Relaxed structures: amorphous SiO2/HfO2 with an oxide layer of 75% Sn and 25% Tl

Each slab has the added oxide between SiO2 below and HfO2 above. Learned potentials melted, quenched and relaxed it. DFT then relaxed only its middle, for up to 12 steps.

A slab (Hf24O109Si24Sn6Tl2), relaxed in r2SCAN:
165
Lattice="10.5 0 0 0 10.5 0 0 0 29" pbc="T T F"
O 9.397 2.346 5.115
O 0.727 4.237 5.148
O 8.346 4.826 5.122
Si 9.644 3.925 5.516
O 1.41 1.772 5.584
O 10.32 10.194 5.605
O 6.551 6.678 5.728
O 3.377 3.662 5.792
Si 10.37 1.303 5.901
Si 1.814 3.294 5.995
O 2.364 9.515 6.109
Si 7.235 5.285 6.238
O 4.699 8.564 6.333
O 6.019 4.172 6.383
Si 0.819 9.331 6.56
O 4.219 6.012 6.653
Si 5.361 7.169 6.72
Si 4.443 4.417 6.776
O 0.429 7.787 6.889
O 9.6 4.135 7.103
Si 3.451 9.07 7.238
O 9.992 1.498 7.482
O 1.483 3.366 7.593
O 7.773 5.666 7.748
O 2.749 7.837 8.075
O 0.869 9.965 8.06
Si 0.24 4.218 8.222
Si 1.226 7.245 8.237
O 5.928 7.349 8.248
O 4.053 10.207 8.241
O 4.112 3.984 8.3
O 0.948 5.666 8.333
Si 10.428 0.563 8.735
Si 6.898 6.223 8.972
O 6.454 10.486 9.102
O 9.121 10.281 9.301
Si 4.945 0.486 9.394
O 5.125 2.115 9.518
O 10.157 3.697 9.615
Si 5.006 3.75 9.614
O 6.206 4.863 9.568
O 0.711 7.626 9.746
O 0.761 1.324 9.865
O 7.823 7.001 10.028
Si 7.734 0.046 10.084
Si 0.497 2.734 10.611
O 7.879 1.562 10.661
O 4.409 0.098 10.918
O 1.875 3.465 10.894
O 4.331 4.151 11.029
O 7.404 9.373 11.179
Si 0.427 7.382 11.327
Si 8.057 7.889 11.386
O 9.613 8.283 11.612
O 10.136 2.437 11.918
Si 3.102 3.602 11.919
Si 8.514 2.259 11.986
O 0.02 5.955 12.171
O 1.765 7.708 12.191
O 7.882 3.699 12.273
Si 4.411 0.817 12.384
O 3.47 2.12 12.45
O 7.512 6.947 12.574
Tl 4.706 7.609 12.663
O 5.903 1.217 12.872
O 8.421 1.045 13.085
O 2.734 4.583 13.124
Hf 8.216 5.247 13.511
Sn 1.601 6.152 13.508
O 3.85 10.354 13.594
Si 7.062 0.648 13.883
O 6.823 9.59 14.168
O 9.733 4.208 14.322
O 3.076 7.029 14.452
O 6.871 4.594 14.712
Tl 10.276 1.201 15.048
Si 3.754 0.426 15.128
O 8.543 6.957 15.21
O 7.242 1.5 15.259
O 4.571 1.848 15.39
O 0.603 6.053 15.392
O 2.302 0.953 15.556
O 5.365 7.362 15.583
O 1.399 3.576 15.685
Si 0.068 4.475 15.66
Sn 7.055 8.288 15.662
Sn 6.263 3.105 15.793
Sn 3.48 7.886 16.175
O 4.384 9.828 16.16
O 1.524 8.569 16.335
O 8.704 9.32 16.301
O 4.64 4.109 16.41
Hf 10.14 7.757 16.362
Hf 2.989 2.784 16.484
O 9.685 4.143 16.96
O 6.988 3.397 17.647
O 3.557 6.634 17.789
O 6.622 8.777 17.828
O 9.687 6.538 17.891
O 10.175 0.927 18.029
O 3.057 1.297 18.011
O 6.691 0.788 18.07
O 6.586 5.959 18.14
O 10.254 8.931 18.139
O 2.964 3.914 18.187
Hf 8.364 4.889 18.276
Sn 4.728 4.992 18.26
O 3.192 9.111 18.252
Hf 8.451 10.069 18.3
Hf 1.42 10.118 18.378
Hf 4.991 10.093 18.413
Hf 6.706 2.214 19.497
O 5.034 3.399 19.548
O 8.519 3.393 19.621
Hf 6.658 7.448 19.575
Hf 3.083 7.521 19.65
Hf 10.188 2.192 19.653
Hf 3.012 2.493 19.665
Sn 10.213 7.439 19.684
O 8.382 8.603 19.726
O 1.208 3.339 19.842
O 5.029 8.651 19.831
O 1.385 8.739 19.889
O 1.445 0.833 20.032
O 8.403 0.835 20.028
O 4.934 0.876 19.998
O 4.785 6.112 20.041
O 1.414 6.262 20.039
O 8.43 6.07 20.054
O 3.154 1.995 21.704
O 6.654 1.997 21.705
O 10.148 1.999 21.706
O 3.154 7.247 21.716
O 6.655 7.249 21.717
O 10.147 7.25 21.718
O 3.156 4.722 21.908
O 6.658 4.722 21.909
O 10.156 4.724 21.912
O 3.156 9.968 21.901
O 6.657 9.969 21.904
O 10.155 9.971 21.904
Hf 1.406 0.584 22.187
Hf 4.907 0.583 22.187
Hf 8.405 0.587 22.19
Hf 1.406 5.837 22.201
Hf 4.908 5.835 22.201
Hf 8.406 5.84 22.204
Hf 3.156 3.246 23.29
Hf 6.657 3.246 23.292
Hf 10.156 3.248 23.293
Hf 3.156 8.502 23.296
Hf 6.656 8.501 23.299
Hf 10.155 8.503 23.3
O 1.405 1.954 23.658
O 4.906 1.953 23.659
O 8.404 1.954 23.665
O 1.409 4.394 23.724
O 4.906 4.393 23.723
O 8.408 4.395 23.725
O 1.403 7.207 23.671
O 4.905 7.206 23.673
O 8.403 7.207 23.679
O 1.407 9.649 23.718
O 4.905 9.649 23.719
O 8.406 9.651 23.721

A slab (Hf24O109Si24Sn6Tl2), relaxed in r2SCAN:
165
Lattice="10.5 0 0 0 10.5 0 0 0 29" pbc="T T F"
O 6.332 1.3 5.03
O 9.19 0.723 5.051
O 3.861 0.31 5.193
O 1.359 10.039 5.277
O 3.289 8.157 5.457
O 3.444 5.372 5.609
Si 7.74 1.018 5.804
Si 2.856 9.693 5.839
Si 10.483 0.13 5.922
Si 4.929 1.329 5.884
O 4.402 2.863 5.964
Si 3.821 6.833 6.236
O 5.456 6.79 6.253
O 7.414 4.981 6.523
O 1.947 3.514 6.609
Si 3.469 4.04 6.559
O 8.003 7.577 6.619
O 7.447 10.14 6.586
O 0.426 1.409 6.792
O 7.867 2.301 6.791
O 9.841 3.925 6.757
O 9.927 9.384 6.795
Si 6.879 6.454 6.948
Si 0.567 2.962 7.183
Si 8.284 3.799 7.219
Si 8.409 9.022 7.224
O 5.157 0.792 7.417
O 3.045 9.826 7.47
O 3.082 6.84 7.714
O 3.98 4.497 8.064
O 5.314 8.679 8.237
Si 4.472 10.071 8.243
O 6.716 6.516 8.567
O 0.556 2.949 8.801
O 8.104 3.951 8.81
O 8.279 9.181 8.816
Si 3.462 5.833 8.953
Si 5.782 7.562 9.363
O 3.982 10.339 9.741
O 4.56 6.63 9.857
O 2.312 5.547 10.076
O 6.71 0.489 10.158
Si 7.581 9.608 10.203
Si 0.737 2.531 10.331
Si 8.438 3.557 10.344
O 1.848 1.322 10.388
O 6.548 8.377 10.542
O 9.631 2.457 10.721
Si 3.323 0.787 10.846
O 8.914 5.006 10.85
O 7.046 2.98 10.981
O 4.555 1.861 11.133
Si 6.198 1.617 11.223
O 8.797 9.87 11.22
O 1.438 3.54 11.388
Si 1.846 5.107 11.6
O 9.141 7.455 11.968
Si 9.378 5.86 12.139
O 0.511 5.804 12.181
O 3.07 10.452 12.2
Si 9.588 8.968 12.296
O 0.683 9.267 12.274
O 6.516 1.052 12.715
O 2.962 5.13 12.787
O 2.829 7.89 12.943
Si 2.155 9.343 12.97
O 8.519 5.264 13.346
O 5.612 6.149 13.252
O 9.031 9.419 13.742
Tl 3.062 2.855 13.916
Sn 3.828 6.562 14.02
O 5.769 3.172 14.066
Si 6.179 1.599 14.201
Sn 6.776 4.985 14.323
O 2.044 9.902 14.51
O 5.024 0.625 14.896
O 4.478 8.222 15.235
O 7.324 1.387 15.332
Sn 8.555 8.362 15.266
O 9.932 6.856 15.38
Tl 9.774 2.223 15.556
O 7.317 6.711 15.603
O 8.02 4.207 15.693
O 4.83 5.551 15.713
O 2.317 6.362 15.685
Sn 3.572 9.978 15.843
O 6.949 9.221 16.01
Sn 0.985 7.836 16.297
Hf 5.76 7.605 16.631
O 9.874 9.203 16.597
Hf 6.324 0.593 16.904
Hf 8.891 5.461 16.884
O 2.413 3.528 17.145
Sn 3.339 5.25 17.104
O 2.373 8.995 17.06
O 4.132 1.03 17.183
O 10.197 4.114 17.422
O 5.161 9.321 17.692
O 0.116 6.951 17.878
O 4.486 6.725 18.017
O 7.879 0.049 18.076
O 6.697 2.317 18.075
O 7.902 7.337 18.168
O 1.027 1.726 18.436
O 7.561 4.711 18.38
Hf 3.12 2.212 18.51
O 4.625 3.922 18.517
Hf 9.199 9.047 18.56
Si 6.248 3.787 18.962
O 2.277 5.618 19.087
O 0.705 9.134 19.145
Hf 0.443 3.739 19.225
Hf 4.527 9.528 19.629
O 2.93 0.335 19.672
Hf 0.901 7.108 19.715
Hf 7.668 1.282 19.769
O 9.883 5.41 19.855
Hf 4.279 6.199 19.942
Hf 7.976 6.203 19.876
O 9.359 0.054 20.017
O 6.018 0.159 20.015
Hf 0.871 0.488 19.968
O 6.063 5.285 20.07
O 9.548 2.683 20.198
O 2.279 3.045 20.208
O 5.622 7.873 20.238
O 6.38 2.867 20.324
O 9.359 7.824 20.287
O 2.8 7.899 20.284
O 0.778 1.471 21.913
O 4.275 1.471 21.915
O 7.777 1.471 21.914
O 0.779 6.722 21.917
O 4.276 6.721 21.918
O 7.774 6.723 21.918
O 0.776 3.992 22.106
O 4.277 3.993 22.111
O 7.777 3.993 22.109
O 0.776 9.242 22.108
O 4.279 9.245 22.107
O 7.775 9.243 22.112
Hf 2.526 2.875 22.399
Hf 6.026 2.876 22.399
Hf 9.526 2.875 22.398
Hf 2.527 8.125 22.401
Hf 6.025 8.124 22.404
Hf 9.526 8.125 22.403
Hf 0.777 0.21 23.495
Hf 4.278 0.21 23.496
Hf 7.777 0.208 23.497
Hf 0.777 5.458 23.496
Hf 4.276 5.459 23.5
Hf 7.777 5.459 23.497
O 2.525 1.499 23.871
O 6.027 1.493 23.866
O 9.526 1.495 23.867
O 2.524 4.308 23.925
O 6.027 4.304 23.928
O 9.527 4.306 23.926
O 2.526 6.749 23.874
O 6.023 6.744 23.874
O 9.527 6.746 23.872
O 2.528 9.559 23.924
O 6.026 9.553 23.933
O 9.527 9.555 23.929

A slab (Hf24O109Si24Sn6Tl2), relaxed in r2SCAN:
165
Lattice="10.5 0 0 0 10.5 0 0 0 29" pbc="T T F"
O 3.067 4.83 5.152
O 4.667 7.1 5.221
O 5.625 4.54 5.272
O 2.52 8.545 5.348
O 5.421 1.825 5.533
O 1.335 2.779 5.562
O 0.708 10.421 5.605
Si 4.436 5.567 5.666
O 0.04 7.7 5.682
O 4.965 9.688 5.665
O 9.241 5.176 5.793
O 7.597 3.036 6.031
Si 4.02 8.399 5.957
O 3.071 0.876 6.054
Si 5.995 3.208 6.137
Si 1.106 8.886 6.065
Si 1.522 1.25 6.168
Si 2.011 4.146 6.194
Si 4.64 0.647 6.299
Si 10.241 6.297 6.46
O 1.077 5.396 6.648
Si 8.636 4.002 6.762
O 4.352 5.691 7.287
O 9.753 3.099 7.503
O 2.792 3.655 7.548
O 3.855 8.33 7.587
O 1.115 1.322 7.713
O 5.402 3.393 7.661
O 1.316 8.785 7.692
O 5.012 0.699 7.883
O 7.817 4.798 7.918
O 9.558 6.74 7.88
Si 4.153 4.334 8.146
Si 10.461 2.067 8.521
Si 2.661 8.774 8.609
Si 8.626 5.834 8.848
O 9.344 1.12 9.204
O 2.984 10.212 9.238
Si 4.366 0.543 9.36
O 7.623 6.935 9.463
O 0.645 2.91 9.741
O 4.277 4.702 9.689
O 2.513 7.713 9.813
O 3.922 1.973 10.008
O 9.231 4.925 10.027
O 8.503 9.368 9.95
Tl 7.075 3.042 10.256
O 5.362 10.337 10.441
Si 9.005 0.27 10.576
Si 8.319 7.918 10.559
O 9.748 7.223 10.985
Si 0.653 3.268 11.332
Si 4.582 5.006 11.255
O 7.804 0.993 11.447
Si 9.71 5.652 11.447
Si 2.874 7.591 11.388
O 6.089 5.476 11.549
Si 3.577 2.255 11.592
O 0.663 4.918 11.628
O 10.131 0.159 11.703
O 3.591 6.174 11.694
O 7.346 7.836 11.834
O 3.833 8.808 11.836
O 2.021 2.569 11.883
O 4.412 3.58 12.008
Si 4.892 10.032 12.005
O 9.817 2.889 12.112
O 1.579 7.554 12.334
O 4.063 0.931 12.407
O 8.452 5.53 12.477
Si 7.05 6.385 12.524
Sn 8.876 1.471 13.127
O 5.911 9.695 13.172
Tl 1.467 10.125 13.245
O 6.334 6.733 13.903
Sn 1.7 6.434 13.98
O 7.525 2.348 14.209
O 2.883 4.929 14.251
O 10.413 5.862 14.337
O 10.074 0.742 14.466
Sn 6.211 8.515 14.807
O 2.512 7.871 15.001
O 4.815 2.373 15.404
O 8.034 9.094 15.366
O 2.24 2.18 15.634
Sn 3.623 0.752 15.742
Hf 6.748 3.294 15.787
Hf 3.475 3.932 15.8
O 7.94 4.896 15.806
O 4.942 9.798 15.767
O 10.296 3.237 15.871
Hf 9.826 5.09 16.093
Hf 0.355 1.391 16.183
O 1.829 10.232 16.252
O 5.257 4.735 16.403
O 5.952 7.68 16.601
O 0.616 6.706 16.907
Sn 1.933 8.268 16.857
Si 8.422 9.268 16.93
O 9.734 10.24 17.087
O 7.123 2.456 17.48
O 2.744 4.554 17.467
O 3.931 0.603 17.69
O 3.609 8.065 17.829
O 7.168 9.809 17.844
Hf 5.716 6.133 17.894
O 8.81 7.968 17.869
Hf 5.141 9.35 17.941
O 0.231 1.713 18.242
O 10.02 4.826 18.23
O 7.145 5.031 18.62
O 0.905 8.543 18.666
Hf 0.02 6.703 18.933
O 5.966 7.854 19.144
Hf 0.086 10.338 19.096
O 4.812 2.954 19.348
Hf 6.945 3.232 19.293
Sn 3.252 4.453 19.39
Hf 3.58 1.317 19.487
Hf 0.071 3.363 19.46
O 4.745 5.669 19.638
O 2.091 2.868 19.664
Hf 7.718 8.48 19.681
O 5.132 0.112 19.857
O 1.836 0.321 19.926
O 8.771 2.786 19.907
O 1.54 5.581 19.861
O 8.799 10.274 19.913
O 8.84 6.854 20.045
O 0.004 4.165 21.534
O 3.501 4.163 21.535
O 7.001 4.164 21.533
O 0.002 9.415 21.532
O 3.501 9.413 21.533
O 7.002 9.414 21.53
O 0.004 1.442 21.727
O 3.503 1.441 21.727
O 7.002 1.441 21.726
O 0.003 6.691 21.727
O 3.502 6.69 21.73
O 7.003 6.69 21.726
Hf 1.752 0.328 22.017
Hf 5.252 0.328 22.016
Hf 8.753 0.329 22.015
Hf 1.752 5.577 22.019
Hf 5.252 5.577 22.018
Hf 8.753 5.578 22.018
Hf 0.003 2.913 23.116
Hf 3.503 2.913 23.118
Hf 7.003 2.913 23.117
Hf 0.003 8.165 23.117
Hf 3.504 8.163 23.117
Hf 7.003 8.164 23.114
O 1.754 1.766 23.541
O 5.253 1.768 23.541
O 8.752 1.766 23.54
O 1.75 4.208 23.493
O 5.252 4.209 23.493
O 8.752 4.207 23.49
O 1.753 7.017 23.543
O 5.254 7.019 23.54
O 8.753 7.016 23.542
O 1.75 9.458 23.491
O 5.253 9.459 23.49
O 8.751 9.457 23.488

A slab (Hf24O109Si24Sn6Tl2), relaxed in r2SCAN:
165
Lattice="10.5 0 0 0 10.5 0 0 0 29" pbc="T T F"
O 4.816 9.271 5.157
O 5.303 1.534 5.283
O 2.946 6.941 5.38
O 7.318 10.379 5.368
O 1.127 8.597 5.471
O 5.71 4.229 5.584
Si 5.718 0.02 5.731
O 1.994 0.681 5.801
O 0.053 6.23 5.947
O 5.503 6.865 5.865
Si 4.252 7.87 5.873
O 3.381 3.003 6.131
O 7.854 5.862 6.083
Si 1.434 7.113 6.066
O 9.991 10.393 6.074
O 0.699 2.908 6.241
Si 5.011 2.874 6.165
Si 1.025 9.971 6.3
Si 8.499 0.38 6.38
O 8.59 2.023 6.358
Si 6.28 5.552 6.372
Si 2.096 2.129 6.557
Si 9.253 5.872 6.915
Si 9.8 2.844 7.088
O 3.852 8.416 7.34
O 5.594 0.103 7.354
O 9.397 4.352 7.454
O 5.571 2.79 7.71
O 1.685 7.072 7.686
O 1.512 9.627 7.83
O 8.112 10.235 7.823
O 6.005 5.307 7.973
O 2.183 1.842 8.161
O 9.069 6.907 8.179
Si 2.499 8.381 8.221
O 10.091 1.973 8.424
Si 6.66 10.375 8.536
Si 5.738 3.947 8.849
Si 0.97 1.884 9.286
O 6.395 8.962 9.452
O 6.575 0.976 9.712
Si 9.377 7.298 9.72
O 2.89 8.366 9.744
O 7.013 3.855 9.801
O 4.423 4.195 9.754
O 5.167 6.702 10.035
O 0.593 0.595 10.233
O 0.03 6.288 10.22
O 9.828 8.788 10.234
O 1.285 3.104 10.262
O 7.912 6.997 10.345
Si 6.441 7.63 10.377
Si 4.209 5.519 10.665
O 2.639 5.826 10.657
O 9.241 3.617 11.029
Si 10.057 10.183 11.078
O 8.591 0.318 11.254
Si 7.084 0.889 11.269
Si 7.683 3.726 11.261
Si 1.224 6.278 11.306
Si 2.711 8.647 11.315
O 2.789 10.236 11.445
O 1.405 7.81 11.831
O 7.043 2.374 11.901
Sn 0.404 3.387 12.025
O 6.122 10.428 12.114
O 4.777 5.32 12.173
O 6.358 7.55 12.153
O 3.872 8.006 12.236
O 7.353 4.981 12.261
O 0.82 5.272 12.499
O 0.195 10.219 12.629
Si 6.155 5.93 12.773
O 1.986 2.534 12.869
Sn 1.978 0.629 12.98
Sn 5.193 9.096 13.137
O 9.804 2.781 13.626
O 3.662 10.294 13.897
O 6.098 6.089 14.349
O 7.717 1.206 14.496
Si 8.831 2.354 14.793
O 5.745 9.145 15.022
O 1.689 0.913 15.148
Tl 0.356 5.983 15.099
O 8.221 3.607 15.632
Sn 3.405 10.411 15.838
Hf 6.953 0.046 15.878
Sn 6.848 5.109 15.934
O 8.453 6.383 15.91
O 8.864 9.384 15.883
Sn 0.132 10.326 15.864
O 1.829 8.985 15.982
O 9.698 1.675 16.075
O 5.055 1.008 16.278
O 5.192 4.053 16.302
Tl 1.85 3.281 16.675
Hf 8.555 7.728 17.288
O 7.207 1.431 17.418
O 6.511 6.619 17.471
O 10.224 4.567 17.621
O 0.055 7.285 17.633
Hf 5.374 2.633 17.658
O 6.928 9.242 17.676
O 3.681 9.585 17.727
O 3.468 7.006 17.796
O 0.247 9.883 17.784
Hf 9.045 2.958 17.887
O 7.186 4.034 17.906
O 3.425 1.943 18.119
Hf 1.74 8.34 18.1
Hf 5.2 8.019 18.21
O 0.374 2.099 18.438
O 8.554 6.736 19.096
Hf 10.455 5.695 19.221
Hf 7.162 0.235 19.251
Hf 3.756 0.438 19.342
Hf 6.967 5.46 19.309
Hf 10.398 0.487 19.399
O 5.526 1.457 19.45
O 8.649 1.589 19.434
O 5.043 4.238 19.433
Hf 3.402 5.619 19.39
O 1.687 6.943 19.571
O 1.819 4.421 19.721
O 5.277 6.782 19.721
O 5.281 9.463 19.743
O 1.871 9.8 19.706
O 8.836 4.3 19.808
O 8.806 9.574 19.775
O 0.038 0.211 21.422
O 3.538 0.216 21.416
O 7.034 0.212 21.417
O 0.035 5.462 21.426
O 3.54 5.466 21.424
O 7.036 5.462 21.426
O 0.039 2.935 21.617
O 3.533 2.939 21.618
O 7.034 2.938 21.617
O 0.035 8.186 21.613
O 3.534 8.19 21.621
O 7.037 8.185 21.616
Hf 1.786 4.051 21.91
Hf 5.284 4.052 21.911
Hf 8.787 4.052 21.908
Hf 1.784 9.302 21.903
Hf 5.287 9.3 21.904
Hf 8.785 9.301 21.903
Hf 0.036 1.466 23.004
Hf 3.535 1.463 23.003
Hf 7.034 1.465 23.001
Hf 0.036 6.718 23.005
Hf 3.535 6.716 23.008
Hf 7.037 6.714 23.008
O 1.793 0.17 23.376
O 5.287 0.17 23.375
O 8.778 0.173 23.373
O 1.784 2.61 23.436
O 5.281 2.61 23.432
O 8.787 2.612 23.428
O 1.792 5.423 23.38
O 5.286 5.419 23.385
O 8.787 5.422 23.381
O 1.781 7.863 23.43
O 5.287 7.86 23.429
O 8.786 7.863 23.429

A slab (Hf24O109Si24Sn6Tl2), relaxed in r2SCAN:
165
Lattice="10.5 0 0 0 10.5 0 0 0 29" pbc="T T F"
O 3.835 1.949 5.161
O 5.42 7.312 5.16
O 4.566 9.791 5.243
O 7.179 9.641 5.321
O 4.214 4.76 5.408
O 2.009 0.063 5.594
O 2.869 7.014 5.699
O 0.617 8.298 5.651
Si 5.799 8.831 5.726
O 9.753 10.49 5.653
Si 3.579 0.453 5.804
O 0.619 5.64 5.787
Si 4.319 6.324 5.903
O 7.817 1.751 6.01
Si 3.627 3.347 6.007
Si 8.202 0.136 6.133
Si 0.658 9.84 6.149
O 2.006 3.444 6.184
Si 1.352 7.005 6.247
O 9.778 3.491 6.295
Si 0.667 4.243 6.617
Si 8.435 2.931 6.995
O 5.976 8.555 7.319
O 3.978 0.544 7.382
O 4.425 3.103 7.402
O 7.401 4.099 7.518
O 4.625 6.351 7.506
O 8.092 10.269 7.727
O 0.725 9.852 7.758
O 1.272 7.04 7.88
Si 4.677 1.736 8.241
O 0.771 4.534 8.215
Si 5.634 7.336 8.332
O 8.822 2.155 8.362
O 6.238 1.427 8.565
O 9.192 6.239 8.702
Si 7.788 0.97 8.776
Si 7.912 5.159 8.753
O 6.863 6.361 8.781
Si 1.613 5.722 8.918
O 3.011 4.899 9.348
Si 1.047 9.57 9.29
O 2.496 8.901 9.448
O 3.945 2.202 9.606
O 4.843 7.799 9.7
O 10.416 8.501 9.661
Si 9.188 7.49 9.79
O 7.89 8.454 9.964
O 1.019 0.449 10.14
O 8.113 4.318 10.143
Si 3.27 3.537 10.245
O 7.953 0.53 10.29
O 1.089 6.182 10.345
Si 3.676 8.662 10.515
O 9.856 2.385 10.661
O 1.86 2.982 10.775
O 4.272 10.095 10.905
Si 0.811 1.788 11.038
Si 8.049 9.637 11.096
Si 9.056 3.608 11.31
O 9.255 6.808 11.271
O 4.247 3.897 11.546
Si 0.144 6.077 11.642
O 3.044 7.855 11.814
O 9.463 9.557 11.848
O 10.235 4.562 11.913
O 6.101 1.893 12.084
Tl 6.001 6.759 12.207
O 6.879 9.513 12.162
Sn 5.266 0.101 12.507
O 0.835 1.461 12.62
Si 4.976 2.939 12.647
O 8.267 3.236 12.628
O 0.903 6.715 12.883
O 3.911 1.79 13.209
Si 2.077 7.836 13.175
Sn 10.348 10.429 13.332
O 1.375 9.26 13.509
O 4.744 9.189 13.683
O 5.792 3.757 13.798
Sn 7.498 2.076 14.042
O 8.913 0.702 14.386
O 5.967 0.917 14.542
O 2.74 7.214 14.522
O 5.349 6.424 14.685
Tl 0.842 4.24 14.861
Sn 4.356 8.133 15.192
Sn 4.074 1.369 15.252
Sn 6.623 5.06 15.359
O 7.831 3.372 15.496
O 2.951 2.941 15.645
O 8.037 6.38 15.612
O 3.359 10.052 15.731
O 4.277 7.912 17.152
O 4.242 1.436 17.312
O 6.632 4.719 17.342
O 9.393 1.354 17.416
O 1.538 4.879 17.443
O 6.927 8.476 17.445
O 9.442 8.466 17.362
O 1.698 1.306 17.545
O 6.914 1.294 17.494
O 9.232 4.823 17.528
O 4.043 4.892 17.476
Hf 8.267 6.754 17.577
O 1.79 8.337 17.569
Hf 2.907 3.158 17.729
Hf 2.847 10.132 17.747
Hf 8.189 3.053 17.756
Hf 8.219 10.137 17.842
Hf 2.862 6.511 17.909
Hf 5.585 8.28 18.932
Hf 5.558 1.344 18.955
Hf 0.268 1.369 18.99
Hf 0.171 4.839 18.988
Hf 5.456 4.842 18.997
Hf 0.278 8.382 18.973
O 4.409 10.016 18.995
O 9.668 6.667 19.144
O 4.369 3.06 19.197
O 9.609 3.064 19.256
O 4.333 6.628 19.302
O 6.908 6.571 19.294
O 9.621 10.113 19.285
O 1.629 3.122 19.401
O 6.9 3.122 19.389
O 1.635 6.559 19.473
O 1.639 10.098 19.452
O 6.914 10.093 19.453
O 0.508 1.337 21.102
O 5.753 1.353 21.101
O 0.511 4.84 21.103
O 5.756 4.843 21.101
O 0.505 8.346 21.096
O 5.755 8.34 21.093
O 3.032 1.347 21.3
O 8.281 1.346 21.295
O 3.035 4.844 21.296
O 8.287 4.841 21.29
O 3.032 8.345 21.288
O 8.279 8.342 21.3
Hf 1.919 3.095 21.588
Hf 7.166 3.095 21.585
Hf 1.919 6.595 21.58
Hf 7.168 6.59 21.582
Hf 1.917 10.094 21.582
Hf 7.169 10.095 21.582
Hf 4.503 1.346 22.686
Hf 9.753 1.342 22.684
Hf 4.504 4.845 22.686
Hf 9.752 4.841 22.683
Hf 4.503 8.344 22.677
Hf 9.755 8.341 22.681
O 0.546 6.597 23.05
O 5.795 10.096 23.049
O 0.546 3.09 23.058
O 3.355 3.098 23.117
O 5.797 3.098 23.06
O 8.605 3.095 23.112
O 3.356 6.598 23.107
O 5.796 6.595 23.053
O 8.606 6.588 23.109
O 0.546 10.09 23.056
O 3.356 10.093 23.108
O 8.606 10.095 23.109
